Relaxed structures: amorphous SiO2/HfO2 with an oxide layer of 75% Li and 25% Mg

Each slab has the added oxide between SiO2 below and HfO2 above. Learned potentials melted, quenched and relaxed it. DFT then relaxed only its middle, for up to 12 steps.

A slab (Hf24Li6Mg2O101Si24), relaxed in r2SCAN:
157
Lattice="10.5 0 0 0 10.5 0 0 0 28" pbc="T T F"
O 6.786 10.088 5.452
O 4.285 0.281 5.645
O 1.712 0.873 5.581
O 9.535 0.22 5.657
O 4.627 8.132 5.711
O 7.779 2.079 6.012
O 3.583 2.873 6.004
O 4.343 5.45 5.959
O 2.183 6.984 6.027
Si 5.308 9.598 6.063
Si 8.001 0.454 6.19
Si 3.167 1.306 6.213
O 9.868 6.897 6.336
Si 0.483 0.132 6.392
Si 3.774 6.914 6.423
O 8.024 4.979 6.603
O 0.832 9.074 6.666
Si 4.42 4.039 6.787
Si 0.841 7.464 6.815
Si 7.532 3.424 6.935
O 5.934 3.531 6.994
Si 8.569 6.41 7.226
O 7.524 7.674 7.468
O 5.565 9.463 7.66
O 7.997 10.326 7.719
O 0.487 0.898 7.839
O 3.092 1.121 7.818
O 3.866 6.94 8.068
Si 7.041 9.083 8.221
O 8.294 2.97 8.287
O 3.903 4.361 8.301
O 1.005 6.893 8.339
O 9.058 6.115 8.736
Si 1.804 0.98 8.784
Si 3.947 5.738 9.174
O 6.358 1.472 9.432
Si 10.243 7.071 9.395
O 1.954 10 9.485
Si 7.915 2.02 9.614
O 9.712 8.614 9.625
O 5.446 5.895 9.787
O 7.208 9.092 9.819
O 1.724 2.071 9.984
O 8.833 0.698 10.057
O 2.843 5.772 10.338
Si 8.657 9.613 10.392
O 4.438 10.046 10.357
Si 5.284 0.948 10.538
O 4.18 2.102 10.839
O 0.395 6.692 10.818
Si 2.884 9.706 10.771
O 8.059 2.99 10.877
Si 2.639 1.944 11.348
Si 6.06 5.868 11.307
Si 1.933 6.682 11.341
O 7.708 5.515 11.417
O 2.604 8.211 11.369
O 2.488 0.378 11.869
O 6.201 0.781 11.851
Si 8.366 4.118 11.998
O 5.264 4.694 12.049
O 6.039 7.29 12.002
O 8.677 9.287 12.003
O 9.953 4.323 12.223
Li 3.492 4.699 12.384
O 2.344 3.057 12.469
Li 7.802 7.322 12.453
O 1.962 5.903 12.74
Li 4.866 8.076 12.993
Si 5.997 0.558 13.423
O 7.759 3.717 13.43
Hf 0.851 4.041 13.527
Mg 5.872 3.74 13.55
Si 8.612 9.665 13.616
O 4.979 9.854 13.733
O 7.506 0.302 13.954
O 5.453 1.902 14.158
O 10.02 10.136 14.156
O 8.032 8.251 14.273
O 3.757 7.507 14.405
Li 1.754 6.918 14.454
O 0.266 2.453 14.588
O 4.321 4.334 14.649
O 2.699 0.923 14.857
Li 8.614 2.961 14.98
Hf 3.42 9.416 15.023
O 0.894 5.196 15.108
O 1.521 8.746 15.338
Hf 0.566 0.669 15.5
Hf 3.889 2.397 15.454
Hf 4.301 6.053 15.751
O 6.087 7.037 15.774
Si 7.427 7.998 15.814
O 7.783 3.633 16.532
O 7.424 9.465 16.528
Li 5.946 0.191 16.616
O 2.721 3.481 16.629
O 8.35 6.899 16.583
O 2.661 6.608 16.67
O 4.369 9.6 16.7
O 9.612 0.914 16.817
Mg 6.961 5.332 16.991
O 4.67 1.734 17.143
Hf 1.29 4.886 17.095
O 1.761 10.44 17.133
O 5.063 4.871 17.346
Hf 1.432 8.241 17.335
O 0.002 3.572 17.695
O 0.377 6.517 17.865
O 10.122 8.867 18.022
Hf 8.691 3.263 18.198
Hf 8.65 10.253 18.153
Hf 3.373 0.04 18.276
Hf 3.868 3.52 18.408
Hf 9.064 7.054 18.472
O 8.005 5.197 18.75
O 7.811 1.513 18.812
O 2.493 4.849 18.813
O 2.597 8.739 18.844
O 2.759 1.802 18.914
O 7.752 8.548 18.907
O 3.818 3.39 20.503
O 9.069 3.386 20.499
O 3.819 6.889 20.502
O 9.068 6.885 20.5
O 3.818 10.387 20.502
O 9.068 10.384 20.5
O 1.29 3.386 20.698
O 6.541 3.385 20.697
O 1.291 6.888 20.697
O 6.54 6.885 20.695
O 1.29 10.388 20.697
O 6.539 10.386 20.695
Hf 2.403 1.637 20.986
Hf 7.653 1.636 20.982
Hf 2.403 5.139 20.986
Hf 7.654 5.136 20.982
Hf 2.404 8.638 20.985
Hf 7.653 8.636 20.983
Hf 5.068 3.386 22.087
Hf 10.316 3.385 22.086
Hf 5.067 6.885 22.086
Hf 10.316 6.885 22.085
Hf 5.067 10.385 22.087
Hf 10.317 10.385 22.086
O 0.961 1.635 22.51
O 3.769 1.639 22.46
O 6.212 1.635 22.508
O 9.019 1.638 22.457
O 0.96 5.136 22.508
O 3.769 5.142 22.462
O 6.212 5.135 22.508
O 9.019 5.137 22.458
O 0.961 8.636 22.51
O 3.77 8.639 22.461
O 6.213 8.635 22.506
O 9.019 8.636 22.457

A slab (Hf24Li6Mg2O101Si24), relaxed in r2SCAN:
157
Lattice="10.5 0 0 0 10.5 0 0 0 27" pbc="T T F"
O 10.209 9.089 5.117
O 7.659 10.104 5.107
O 9.969 1.146 5.205
O 5.818 1.536 5.222
O 5.078 9.391 5.182
O 4.571 6.675 5.298
O 2.568 8.235 5.317
O 1.618 2.688 5.468
Si 9.177 10.267 5.638
Si 6.171 0 5.683
O 4.926 4.071 5.669
O 2.42 5.132 5.709
Si 4.148 8.184 5.772
Si 1.2 8.951 5.831
O 1.77 10.483 5.843
O 7.561 3.459 5.857
Si 0.911 1.338 5.974
Si 6.017 2.934 6.061
Si 4.015 5.354 6.086
Si 1.333 4.062 6.302
O 10.188 4.301 6.309
Si 8.727 3.839 6.946
O 0.701 8.116 7.135
O 6.209 0.022 7.313
O 9.097 10.41 7.278
O 4.386 8.223 7.394
O 0.667 1.459 7.573
O 5.759 2.565 7.632
O 4.184 5.686 7.695
O 1.819 3.884 7.824
O 8.077 5.046 7.807
O 8.884 2.545 7.919
Si 9.695 1.157 8.164
Si 5.887 1.155 8.423
Si 4.749 7.035 8.455
Li 2.539 1.386 8.688
O 6.361 6.863 8.665
Si 0.97 7.788 8.67
O 0.712 6.145 8.835
O 4.382 0.878 8.979
Si 7.348 5.697 9.122
Si 1.376 4.685 9.156
O 2.412 7.981 9.332
O 0.065 8.76 9.611
O 9.785 0.75 9.698
O 6.876 1.244 9.711
O 0.4 3.616 9.917
O 6.42 4.59 9.879
O 2.72 4.734 10.02
O 4.526 7.199 10.041
O 1.832 0.309 10.123
O 8.334 6.312 10.28
Si 0.382 10.201 10.331
Mg 3.749 0.135 10.635
Si 3.181 7.68 10.759
Si 6.546 1.355 11.324
Si 5.989 4.436 11.428
Si 10.493 3.666 11.487
O 8.998 4.197 11.549
Si 2.904 4.846 11.627
O 3.333 8.993 11.644
O 5.336 0.43 11.783
O 6.197 2.883 11.793
Si 8.467 5.718 11.806
O 2.65 6.541 11.807
O 4.561 5.024 11.855
O 10.364 10.122 11.909
O 7.971 0.972 12.055
O 2.985 3.258 12.221
O 1.025 4.746 12.17
O 10.439 2.206 12.293
O 6.956 5.39 12.388
Si 9.473 0.836 12.547
O 9.409 6.532 12.814
Li 2.815 8.086 13.175
Li 4.35 10.107 13.163
Si 3.115 2.931 13.8
O 3.085 1.324 14.09
Hf 0.28 5.786 14.118
Li 0.689 9.227 14.133
O 9.542 0.665 14.171
Li 5.818 4.919 14.244
O 1.442 7.477 14.234
Mg 0.2 2.553 14.335
O 9.538 4.11 14.281
O 1.793 3.761 14.451
O 4.275 3.724 14.636
O 3.556 9.16 14.613
O 6.904 5.393 15.788
O 9.589 6.112 15.811
Hf 2.787 7.757 15.949
O 1.409 9.568 15.933
Hf 3.131 0.327 15.964
O 7.318 2.451 15.978
O 1.632 5.814 16.024
O 7.348 9.593 15.98
Hf 8.448 0.779 16.071
O 9.933 2.374 16.091
Hf 8.623 4.231 16.07
Hf 3.031 4.316 16.276
O 4.169 6.235 16.308
O 2.343 2.286 16.385
Li 8.246 7.647 16.449
O 4.896 0.938 16.758
O 4.046 9.069 17.039
Hf 5.859 5.747 17.413
O 9.72 0.402 17.529
Hf 5.995 2.448 17.547
O 4.661 3.966 17.463
Hf 5.946 9.525 17.455
Hf 0.745 2.389 17.602
Hf 0.308 6.069 17.569
O 9.879 4.27 17.677
O 9.736 7.808 17.695
Hf 0.458 9.374 17.692
O 6.692 7.616 17.849
O 1.846 7.656 17.915
O 7.114 0.71 18.043
O 1.892 4.165 18.042
O 7.17 4.17 18.039
O 1.852 0.57 18.067
O 0.693 2.405 19.678
O 5.943 2.408 19.682
O 0.698 5.909 19.681
O 5.946 5.906 19.681
O 0.696 9.41 19.681
O 5.946 9.409 19.683
O 3.221 2.408 19.88
O 8.472 2.406 19.878
O 3.225 5.906 19.879
O 8.474 5.907 19.876
O 3.224 9.408 19.879
O 8.473 9.407 19.885
Hf 2.11 0.656 20.164
Hf 7.361 0.657 20.168
Hf 2.111 4.157 20.165
Hf 7.36 4.157 20.165
Hf 2.112 7.657 20.165
Hf 7.362 7.656 20.167
Hf 4.696 2.406 21.269
Hf 9.947 2.405 21.266
Hf 4.698 5.905 21.268
Hf 9.947 5.905 21.266
Hf 4.698 9.407 21.268
Hf 9.95 9.406 21.269
O 0.746 0.658 21.638
O 5.994 0.658 21.64
O 0.743 4.156 21.636
O 5.993 4.156 21.638
O 0.745 7.658 21.637
O 5.995 7.655 21.639
O 3.553 0.657 21.691
O 8.804 0.659 21.693
O 3.551 4.157 21.694
O 8.802 4.157 21.689
O 3.554 7.657 21.69
O 8.804 7.654 21.693

A slab (Hf24Li6Mg2O101Si24), relaxed in r2SCAN:
157
Lattice="10.5 0 0 0 10.5 0 0 0 28" pbc="T T F"
O 7.376 3.233 5.156
O 6.539 0.26 5.564
Si 7.037 1.801 5.941
O 9.09 5.178 6.056
O 6.461 5.6 6.11
Si 7.638 4.477 6.197
O 8.537 1.467 6.469
O 10.352 9.984 6.526
O 4.227 7.091 6.57
O 6.605 8.215 6.629
O 0.634 2.072 6.749
O 5.668 2.308 6.681
O 10.481 7.232 6.784
Si 6.073 9.755 6.781
Si 5.798 6.813 6.939
O 4.453 9.65 6.918
Si 9.944 0.983 7.056
O 3.15 3.108 7.146
O 2.06 8.692 7.051
O 0.946 4.693 7.158
Si 10.15 5.696 7.182
Si 0.469 8.68 7.301
Si 3.575 8.362 7.388
Si 1.544 3.213 7.487
O 7.687 3.846 7.695
Si 4.573 2.698 7.807
O 6.627 10.364 8.197
O 5.784 6.479 8.547
O 9.738 0.863 8.656
O 5.279 3.87 8.722
O 9.519 5.755 8.675
O 4.537 1.378 8.763
O 0.088 8.867 8.884
O 3.736 7.984 8.977
O 1.504 2.949 9.075
Si 6.876 3.673 9.08
Si 5.978 0.838 9.328
O 6.946 2.109 9.539
Li 2.801 1.283 9.728
Si 4.684 6.881 9.654
Si 10.473 10.281 9.741
O 3.74 5.677 10.093
O 1.435 0.231 10.196
O 7.753 4.494 10.178
Si 9.201 5.276 10.15
O 0.034 4.479 10.562
O 5.666 0.093 10.692
Si 1.147 3.341 10.664
O 5.472 7.595 10.866
O 2.673 3.537 11.142
O 9.563 9.975 11.101
O 9.105 6.484 11.178
Si 3.693 4.772 11.463
O 5.137 4.245 11.813
Li 2.13 9.883 11.751
O 0.504 2.464 11.879
Si 5.626 0.351 12.297
Si 4.924 8.091 12.291
O 3.348 8.416 12.317
O 2.852 5.722 12.488
O 4.105 0.796 12.66
Si 9.717 9.446 12.651
O 6.848 1.225 12.816
Si 9.191 6.588 12.798
O 0.775 9.008 12.938
O 5.811 9.327 12.89
O 8.726 8.161 13
Mg 6.448 4.63 13.126
O 5.425 6.933 13.31
O 0.177 6.406 13.386
Hf 2.01 7.224 13.383
Si 0.506 2.553 13.52
O 8.095 5.653 13.505
O 9.255 10.462 13.836
O 1.452 1.3 13.954
Li 7.055 7.858 14.02
O 9.466 2.561 14.061
O 1.071 3.843 14.339
Hf 3.376 0.89 14.512
Hf 7.91 1.396 14.493
O 4.974 4.838 14.504
O 7.08 3.288 14.749
Li 8.771 4.342 14.744
Li 0.699 10.254 14.705
Si 4.796 6.42 14.76
O 3.291 6.967 14.915
O 5.38 1.156 15.176
O 2.635 9.72 15.251
O 3.358 2.736 15.391
Hf 5.312 3.206 15.704
O 5.958 7.014 15.749
Hf 1.776 3.797 16.2
O 7.84 0.872 16.559
O 1.759 5.623 16.767
O 8.509 5.237 16.899
Mg 5.83 0.632 17.034
O 1.325 0.746 16.959
O 4.977 4.896 16.976
O 4.537 9.768 17.227
O 0.122 3.384 17.293
Hf 2.414 9.531 17.271
Hf 6.683 5.987 17.371
O 5.534 2.488 17.638
O 0.933 8.245 17.568
Si 9.436 4.343 17.932
O 2.708 3.024 18.037
O 8.429 3.178 18.439
Hf 1.592 6.591 18.431
O 6.692 7.703 18.381
Hf 8.197 1.264 18.498
O 3.298 7.892 18.502
Hf 1.371 1.64 18.656
Hf 4.509 3.949 18.689
Hf 5.059 8.751 18.775
O 6.536 0.098 19.034
O 10.158 5.439 18.955
O 2.734 0.236 19.089
O 9.984 0.699 19.084
O 6.254 5.137 19.125
O 3.082 5.363 19.197
Li 8.236 7.907 19.427
O 1.237 3.982 20.761
O 4.731 3.983 20.76
O 8.233 3.988 20.755
O 1.231 9.234 20.758
O 4.739 9.235 20.756
O 8.23 9.236 20.758
O 8.234 1.264 20.942
O 4.734 6.51 20.949
O 1.232 1.258 20.958
O 4.736 1.259 20.951
O 1.236 6.508 20.953
O 8.233 6.511 20.951
Hf 2.983 0.146 21.241
Hf 6.486 0.143 21.24
Hf 9.981 0.146 21.241
Hf 2.984 5.394 21.245
Hf 6.482 5.395 21.24
Hf 9.983 5.397 21.241
Hf 1.233 2.731 22.345
Hf 4.735 2.728 22.342
Hf 8.233 2.73 22.337
Hf 1.234 7.98 22.341
Hf 4.735 7.98 22.34
Hf 8.233 7.98 22.342
O 2.983 4.021 22.719
O 6.482 4.021 22.711
O 9.982 4.023 22.712
O 2.984 9.273 22.709
O 6.483 9.272 22.716
O 9.978 9.273 22.713
O 2.985 1.581 22.768
O 6.488 1.579 22.765
O 9.979 1.582 22.768
O 2.985 6.832 22.768
O 6.482 6.829 22.767
O 9.983 6.832 22.767

A slab (Hf24Li6Mg2O101Si24), relaxed in r2SCAN:
157
Lattice="10.5 0 0 0 10.5 0 0 0 27" pbc="T T F"
O 6.931 1.698 5.023
O 7.755 9.486 5.247
O 6.355 4.455 5.252
O 8.863 3.273 5.372
O 6.727 7.056 5.522
O 9.401 7.14 5.61
Si 7.271 3.165 5.667
Si 6.895 0.259 5.824
O 5.298 10.439 5.826
O 0.881 2.665 5.86
O 4.234 6.1 5.937
Si 8.002 7.991 5.909
Si 5.842 5.8 6.068
O 1.516 6.285 6.075
O 3.029 1.208 6.444
Si 10.006 3.238 6.509
O 3.01 3.944 6.467
Si 10.464 6.344 6.616
Si 2.876 5.554 6.66
Si 2.219 2.569 6.779
Si 4.367 0.51 7.03
O 10.113 4.796 6.955
O 7.133 3.147 7.279
O 7.339 0.576 7.383
O 8.03 8.326 7.493
O 6.109 5.636 7.655
O 9.803 2.257 7.827
O 5.075 1.674 7.932
O 10.271 7.116 8.04
O 4.183 9.731 7.992
Si 6.678 1.872 8.15
O 2.779 5.827 8.26
O 1.797 2.549 8.358
Si 8.895 7.682 8.698
Si 0.469 1.816 8.931
Si 6.299 6.27 9.144
O 0.593 0.316 9.248
O 5.436 7.665 9.201
O 7.883 6.58 9.357
Si 4.924 9.204 9.425
O 0.508 5.214 9.607
O 6.674 2.351 9.665
Si 2.075 5.695 9.747
Li 0.942 9.16 9.705
O 9.327 8.755 9.753
Li 4.23 3.673 10.006
O 8.781 3.807 10.118
O 6.183 10.041 10.131
O 5.829 5.13 10.251
O 0.404 2.597 10.417
Si 10.31 4.112 10.548
O 2.105 7.181 10.479
O 3.671 9.251 10.478
O 2.743 4.58 10.654
Si 7.804 2.695 10.768
O 8.297 1.175 11.099
Li 0.211 0.693 11.329
Si 3.122 8.059 11.441
Si 9.533 8.639 11.37
Si 7.133 10.49 11.465
O 0.406 9.358 11.564
Si 5.892 4.504 11.827
O 4.388 7.121 11.81
O 9.387 7.072 11.802
O 8.116 9.262 11.929
O 7.14 3.467 12
O 4.617 3.561 12.077
O 10.437 4.605 12.09
Mg 2.639 3.654 12.411
O 6.281 0.538 12.685
O 6.189 5.709 12.843
Si 9.87 5.949 12.866
O 2.615 8.566 12.902
Si 5.253 6.982 13.189
O 1.833 1.984 13.303
Li 5.09 2.075 13.349
O 6.058 8.287 13.606
O 0.535 6.619 13.724
O 8.643 5.532 13.806
Li 7.98 8.334 13.764
O 0.169 10.328 13.948
Hf 2.225 0.055 14.065
O 4.184 0.386 14.203
O 2.293 4.485 14.188
O 4.205 6.448 14.33
Hf 2.228 7.131 14.504
O 8.094 10.082 14.678
Hf 5.984 10.163 14.691
Si 9.567 0.137 15.035
Hf 1.149 2.956 15.125
O 5.189 3.318 15.223
O 9.584 1.719 15.539
O 2.254 8.861 15.475
Hf 3.813 4.688 15.617
O 1.873 1.076 15.77
Hf 8.818 5.381 15.762
O 10.359 4.253 15.877
O 9.247 7.256 16.046
O 5.84 8.848 16.191
O 6.042 0.931 16.447
O 2.583 6.439 16.376
O 10.012 10.024 16.528
O 2.512 3.398 16.561
O 7.192 4.812 16.715
Hf 5.986 3.067 17.07
O 4.718 4.817 17.395
Hf 2.668 8.288 17.42
Hf 9.295 1.251 17.63
Hf 2.641 1.446 17.602
Hf 9.29 8.432 17.6
O 3.592 10.147 17.604
Mg 6.028 6.314 17.781
Hf 5.925 9.875 17.806
O 7.986 10.133 17.962
O 0.686 1.939 18.123
O 7.766 2.435 18.057
O 0.768 8.032 18.134
O 4.362 2.314 18.153
O 7.561 7.583 18.179
O 4.415 7.673 18.17
Li 2.875 4.962 18.272
O 2.5 0.963 19.776
O 6.003 0.963 19.775
O 9.498 0.957 19.773
O 2.494 6.212 19.774
O 6.001 6.214 19.771
O 9.503 6.207 19.772
O 2.501 3.488 19.964
O 6 3.489 19.962
O 9.5 3.483 19.968
O 2.5 8.738 19.965
O 6 8.74 19.963
O 9.502 8.734 19.965
Hf 0.75 2.369 20.256
Hf 4.25 2.372 20.257
Hf 7.749 2.37 20.258
Hf 0.749 7.618 20.258
Hf 4.248 7.624 20.254
Hf 7.749 7.621 20.252
Hf 2.5 4.956 21.356
Hf 6 4.957 21.353
Hf 9.5 4.955 21.356
Hf 2.5 10.205 21.357
Hf 6.001 10.206 21.356
Hf 9.5 10.203 21.356
O 0.748 0.995 21.728
O 4.25 0.997 21.727
O 7.75 0.997 21.732
O 0.747 6.245 21.733
O 4.248 6.248 21.724
O 7.749 6.248 21.724
O 0.751 3.804 21.782
O 4.251 3.807 21.782
O 7.747 3.807 21.782
O 0.751 9.054 21.784
O 4.251 9.056 21.784
O 7.749 9.055 21.779

A slab (Hf24Li6Mg2O101Si24), relaxed in r2SCAN:
157
Lattice="10.5 0 0 0 10.5 0 0 0 28" pbc="T T F"
O 0.493 5.216 5.404
O 2.573 7.153 5.591
O 10.473 7.84 5.846
O 10.097 2.412 6.007
Si 1.056 6.641 6.029
O 5.292 7.533 6.111
O 3.752 9.564 6.144
O 7.954 8.522 6.257
Si 0.107 3.94 6.396
Si 3.743 7.962 6.444
O 7.368 5.939 6.471
O 5.491 1.182 6.61
Si 6.806 7.455 6.727
O 10.063 10.273 6.734
Si 9.496 8.738 6.799
O 2.925 1.389 6.882
Si 4.159 0.345 7.036
O 8.011 1.134 7.143
Si 9.605 1.288 7.115
O 1.523 3.655 7.1
O 6.892 3.44 7.264
O 9.396 4.462 7.333
Si 6.64 1.864 7.541
Si 7.82 4.749 7.497
O 1.114 6.364 7.621
Si 2.595 2.684 7.773
O 3.295 7.754 8.008
O 3.906 3.559 8.092
O 6.683 7.696 8.339
O 9.544 8.254 8.36
O 10.08 1.79 8.609
O 5.128 5.672 8.56
O 4.412 10.347 8.572
Si 2.109 6.927 8.753
O 7.615 5.301 9.015
O 6.284 1.548 9.106
O 2.072 2.208 9.209
Si 4.027 4.717 9.213
Si 6.416 6.373 9.223
O 2.708 5.614 9.511
O 1.339 7.941 9.72
Si 10.44 8.761 9.726
Si 0.653 1.555 9.761
Si 5.192 0.492 9.865
O 0.379 10.379 9.96
Li 6.811 2.874 10.491
O 4.706 4.173 10.581
O 4.254 1.424 10.793
O 6.498 6.503 10.811
O 5.814 9.892 10.894
O 0.166 2.49 10.967
O 9.628 8.319 11.046
O 8.151 1.954 11.247
O 8.489 4.474 11.214
Li 9.173 0.445 11.416
Si 9.228 3.033 11.676
Si 7.441 5.565 11.812
Si 4.713 4.513 12.205
Si 4.087 1.556 12.435
O 7.861 10.03 12.419
O 3.813 5.786 12.531
O 0.478 6.573 12.53
Si 9.654 7.467 12.487
Si 6.236 9.993 12.523
O 6.28 4.76 12.636
O 8.267 6.656 12.616
O 4.239 3.127 12.873
O 5.486 0.88 13.022
O 2.81 0.93 13.075
O 10.175 0.402 13.217
O 9.671 3.272 13.177
Hf 2.222 6.492 13.494
O 2.443 8.506 13.728
O 9.574 8.489 13.741
O 5.922 8.931 13.692
Si 8.952 10.001 13.667
Mg 1.444 10.31 13.808
O 1.875 4.563 14.28
Hf 10.466 3.989 14.802
O 9.38 5.59 14.93
O 8.034 10.378 14.944
Li 4.955 1.34 15.074
Li 6.072 6.18 15.387
O 2.647 6.648 15.456
Hf 3.12 8.682 15.679
Hf 6.482 9.042 15.721
O 6.244 2.358 15.94
O 1.532 10.002 15.854
O 9.475 2.729 16.019
O 7.715 7.42 15.991
O 4.557 10.153 16.012
Hf 2.88 4.653 16.194
O 5.051 7.652 16.153
O 4.948 5.052 16.296
Si 8.99 6.422 16.271
Hf 7.999 1.416 16.507
O 0.967 4.05 16.673
O 10.364 7.162 16.728
O 3.68 3.093 17.194
O 6.791 10.308 17.271
O 9.45 0.288 17.378
O 8.561 5.336 17.413
Hf 5.707 3.463 17.511
O 2.856 8.207 17.641
Hf 0.87 10.494 17.721
O 7.841 2.767 18.015
Hf 9.764 3.6 18.009
O 2.84 5.697 17.973
Hf 4.563 6.805 17.994
O 2.786 0.661 18.113
Hf 4.66 10.477 18.136
Hf 1.177 6.957 18.162
O 0.556 1.977 18.646
O 5.389 1.732 18.708
Mg 2.576 2.585 18.708
O 5.764 5.301 18.712
O 5.348 8.602 18.726
O 0.286 5.23 18.811
O 0.524 8.786 18.757
Li 8.266 10.246 18.793
Li 7.927 6.279 18.985
O 9.421 3.449 20.346
O 9.418 6.949 20.347
O 4.17 3.455 20.357
O 4.169 6.951 20.357
O 9.42 10.448 20.35
O 4.169 10.451 20.354
O 6.7 3.447 20.542
O 6.696 6.945 20.549
O 6.699 10.447 20.541
O 1.451 3.446 20.551
O 1.45 6.949 20.552
O 1.449 10.448 20.554
Hf 0.337 1.697 20.836
Hf 5.584 1.697 20.832
Hf 0.337 5.197 20.832
Hf 5.582 5.195 20.84
Hf 0.336 8.697 20.835
Hf 5.584 8.697 20.834
Hf 2.922 3.447 21.943
Hf 8.172 3.445 21.931
Hf 2.922 6.948 21.944
Hf 8.173 6.944 21.933
Hf 2.924 10.447 21.942
Hf 8.17 10.445 21.933
O 4.22 1.701 22.309
O 9.468 1.7 22.307
O 4.219 5.198 22.319
O 9.468 5.195 22.304
O 4.221 8.7 22.313
O 9.469 8.694 22.307
O 1.777 1.698 22.368
O 7.026 1.695 22.355
O 1.776 5.198 22.363
O 7.027 5.193 22.361
O 1.778 8.698 22.367
O 7.028 8.698 22.356

A slab (Hf24Li6Mg2O101Si24), relaxed in r2SCAN:
157
Lattice="10.5 0 0 0 10.5 0 0 0 28" pbc="T T F"
O 1.396 0.926 5.435
O 4.021 1.155 5.477
O 2.792 8.955 5.482
O 6.609 2.054 5.631
O 0.823 3.657 5.741
Si 2.76 0.124 5.896
O 9.337 1.757 5.883
O 4.261 6.503 5.932
O 4.731 3.863 6.006
Si 0.438 2.083 6.126
Si 5.057 2.26 6.163
O 1.676 6.366 6.33
Si 2.963 7.455 6.313
O 9.622 5.495 6.542
Si 7.914 2.068 6.636
Si 0.707 5.04 6.679
Si 5.08 5.308 6.731
O 6.716 5.609 6.743
O 8.079 3.522 7.34
Si 8.201 5.135 7.312
O 2.84 0.066 7.515
O 0.707 1.94 7.708
O 7.493 1.018 7.827
O 5.08 1.998 7.776
O 3.342 8.028 7.79
O 5.368 9.921 8.09
O 1.086 4.467 8.192
O 4.499 5.243 8.26
Si 3.788 9.513 8.283
Si 6.01 0.874 8.505
O 8.447 5.785 8.769
Si 0.792 3.009 8.91
O 2.146 2.65 9.743
O 10.015 2.751 9.838
O 3.098 9.541 9.814
Si 4.909 5.41 9.871
O 7.762 8.165 9.906
O 9.179 0.115 10.047
O 5.835 1.065 10.07
Si 7.9 6.521 10.075
O 6.474 5.747 10.228
Li 2.576 0.855 10.392
O 4.43 3.989 10.463
O 4.163 6.596 10.694
Si 9.368 1.591 10.756
Si 8.397 9.369 10.819
O 1.135 7.709 10.918
Si 3.04 3.314 11.001
O 7.918 2.174 11.139
O 9.118 6.303 11.132
Si 2.264 8.889 11.126
Si 6.71 1.142 11.427
O 3.557 1.864 11.603
O 7.257 10.14 11.678
O 1.545 10.244 11.721
Si 10.241 7.302 11.822
O 9.458 8.719 11.812
O 2.132 4.209 11.899
O 10.175 1.418 12.149
O 3.364 8.462 12.183
Si 4.32 7.144 12.265
Li 1.914 5.937 12.41
O 5.835 7.65 12.604
O 5.947 1.702 12.707
Si 0.657 0.357 12.974
Si 4.321 1.653 13.061
O 0.273 6.649 13.153
O 3.662 6.173 13.342
Li 2.901 4.332 13.718
O 4.01 0.304 13.827
O 10.471 9.767 13.915
O 1.307 1.455 13.985
O 3.905 2.857 14.008
O 7.026 6.029 14.134
Si 6.585 7.61 14.069
O 7.867 8.555 14.275
Li 6.923 1.896 14.454
Hf 10.297 2.812 14.59
O 8.75 1.324 14.653
O 1.204 4.271 14.826
O 8.85 4.314 14.814
Mg 0.084 6.028 15.005
Mg 2.986 1.409 15.102
Si 7.322 4.78 15.093
Li 3.832 6.811 15.131
O 6.281 3.531 15.162
O 5.502 7.954 15.22
Hf 8.948 9.965 15.241
O 0.307 7.667 16.236
O 0.222 2.483 16.424
O 3.465 5.297 16.534
O 6.847 10.342 16.458
O 3.274 0.044 16.579
O 3.327 2.732 16.63
O 6.955 5.284 16.629
O 3.266 8.002 16.603
Hf 5.025 9.245 16.747
O 10.378 10.33 16.672
Hf 5.058 3.956 16.835
O 10.427 5.169 16.87
Hf 1.637 3.989 16.98
Hf 1.557 9.056 17.02
Li 8.887 4.077 17.364
O 8.512 2.312 17.824
O 8.54 7.697 17.829
O 5.402 2.38 17.976
O 5.336 7.722 18.047
Hf 10.29 1.265 18.146
Hf 10.258 6.675 18.132
Hf 7.04 1.018 18.16
Hf 3.343 1.333 18.207
Hf 7.045 6.544 18.247
Hf 3.412 6.593 18.165
O 1.593 2.47 18.439
O 1.58 7.741 18.511
O 1.852 5.201 18.618
O 5.109 5.158 18.566
O 1.673 10.443 18.618
O 5.075 10.4 18.567
O 8.646 5.295 18.745
O 8.687 10.471 18.738
O 3.42 1.119 20.297
O 6.909 1.12 20.298
O 10.41 1.119 20.295
O 3.418 6.368 20.297
O 6.912 6.37 20.297
O 10.414 6.37 20.295
O 3.416 3.838 20.486
O 6.918 3.839 20.488
O 10.414 3.839 20.485
O 3.413 9.09 20.496
O 6.908 9.088 20.497
O 10.41 9.09 20.499
Hf 1.666 4.953 20.773
Hf 5.166 4.956 20.773
Hf 8.665 4.954 20.775
Hf 1.661 10.201 20.78
Hf 5.161 10.206 20.785
Hf 8.658 10.202 20.782
Hf 3.414 2.367 21.88
Hf 6.914 2.368 21.882
Hf 10.412 2.366 21.879
Hf 3.412 7.614 21.885
Hf 6.908 7.614 21.886
Hf 10.411 7.613 21.885
O 1.662 1.067 22.252
O 5.162 1.071 22.261
O 8.659 1.068 22.254
O 1.663 3.509 22.298
O 5.165 3.514 22.3
O 8.666 3.512 22.304
O 1.661 6.314 22.251
O 5.163 6.316 22.255
O 8.662 6.316 22.253
O 1.662 8.757 22.307
O 5.159 8.761 22.314
O 8.658 8.758 22.309
